Relaxed structures from a DFT study of atomic N adsorbed on hydroxylated bixbyite Y2O3(111), with 3.1 bridging OH per nm²

They can include metastable forms and reference structures, such as a clean host or a free molecule. Learned potentials proposed many of the starting structures, and made any amorphous part.

A slab (H12NO78Y48, net moment 3 μB), relaxed in r2SCAN+rVV10 with the first 49 atoms held:
139
Lattice="14.9658 0 0 -7.4829 12.9608 0 0 0 28" pbc="T T F"
H -1.825 3.313 5.002
H 5.525 9.718 5.001
H -3.696 12.884 5
H 0.259 6.599 5.153
H -1.896 9.438 5.152
H 1.629 9.884 5.155
O -1.912 3.443 5.949
O 5.454 9.578 5.948
O -3.539 12.895 5.947
O 0.044 6.606 6.089
O -1.782 9.615 6.089
O 1.737 9.692 6.09
O 3.625 6.319 6.573
O -3.821 6.657 6.573
O 0.195 12.936 6.573
O 10.947 0.073 6.771
O 9.253 3.142 6.771
O 2.075 3.438 6.77
O 5.58 3.372 6.772
O 7.615 6.438 6.772
O 9.425 9.44 6.77
Y -1.958 5.545 7.085
Y 3.656 8.487 7.086
Y -1.699 11.879 7.085
Y 3.739 2.058 7.239
Y 7.326 2.067 7.162
Y 11.31 2.204 7.24
Y 9.509 5.306 7.162
Y 5.612 5.577 7.162
Y 7.397 8.688 7.24
Y 1.765 5.472 7.426
Y -0.001 8.637 7.362
Y -3.624 8.691 7.426
Y 1.857 11.748 7.427
Y 0.221 2.395 7.503
Y -5.519 11.567 7.505
Y 5.295 11.95 7.504
O 1.839 0.818 7.775
O 13.335 1.179 7.775
O 7.274 10.954 7.776
O 5.481 0.798 8.087
O 11.531 4.343 8.086
O -0.264 4.528 8.118
O 5.435 7.81 8.087
O 3.69 10.464 8.118
O -3.429 10.92 8.118
O -1.657 7.545 8.301
O 1.773 7.75 8.301
O -0.12 10.617 8.302
O 7.586 2.309 9.304
O 5.707 5.24 9.296
O 9.17 5.396 9.299
O 11.032 1.935 9.476
O 3.639 2.433 9.477
O 7.776 8.581 9.472
O 2.039 5.14 9.638
O -4.04 8.611 9.644
O 0.22 2.145 9.743
O -5.735 11.681 9.742
O 2.006 12.155 9.651
O 5.497 12.083 9.751
Y 2.099 0.941 10.122
Y 13.084 1.336 10.106
Y 7.251 10.654 10.105
Y 5.622 1.333 10.192
Y 10.983 4.21 10.173
Y 5.832 7.417 10.188
Y 0.022 4.334 10.326
Y 7.476 4.322 10.338
Y -3.73 10.78 10.347
Y 3.718 10.776 10.335
Y 9.144 1.222 10.492
Y 3.979 4.437 10.465
Y 1.875 7.278 10.529
Y 9.34 7.298 10.48
Y -2.11 7.683 10.538
Y 0.232 10.943 10.538
O -0.237 6.473 10.928
O 1.958 9.499 10.908
O -1.733 9.905 10.922
O 4.022 0.019 11.018
O 12.933 3.479 10.986
O 5.479 9.457 11.006
O 7.228 0.096 11.197
O 11.294 6.187 11.172
O 3.949 6.683 11.16
O 5.792 3.23 11.37
O 9.266 3.411 11.388
O 7.385 6.325 11.383
O 7.61 10.967 12.334
O 13.122 0.917 12.419
O 1.607 1.102 12.378
O 9.633 0.938 12.617
O 0.247 4.099 12.589
O 3.45 4.267 12.555
O 9.457 7.833 12.573
O -4.022 10.637 12.566
O 3.727 11.11 12.566
O 1.657 7.398 12.79
O -1.892 7.789 12.816
O 0.234 10.71 12.809
Y -1.7 3.205 13.124
Y -0.24 6.313 13.206
Y 2.108 9.549 13.183
Y 5.609 9.812 13.22
Y -1.894 10.004 13.196
Y -3.865 12.878 13.227
Y 7.461 12.898 13.261
Y 3.656 6.408 13.425
Y -3.768 6.595 13.426
Y 0.09 12.909 13.44
Y 9.264 3.079 13.516
Y 5.446 3.336 13.519
Y 7.631 6.575 13.539
Y 11.294 0.026 13.608
Y 2.018 3.103 13.598
Y 9.193 9.703 13.6
O -2.127 5.158 13.84
O 4.003 8.537 13.842
O -1.925 12.166 13.846
O 7.341 2.22 13.893
O 9.368 5.245 13.929
O 5.717 5.491 13.899
O 3.842 1.953 14.056
O 7.272 8.666 14.085
O 11.343 2.352 14.386
O 5.731 11.844 14.551
O -5.735 11.984 14.554
O 2.02 5.192 14.685
O -4.031 8.611 14.733
N -0.232 1.949 14.804
O 1.979 12.201 14.769
H 11.525 2.726 15.256
H 5.878 11.675 15.486
H -5.645 12.197 15.488
O 0.664 2.352 15.566
H 1.832 5.36 15.612
H -3.713 8.658 15.639
H 1.84 11.8 15.631
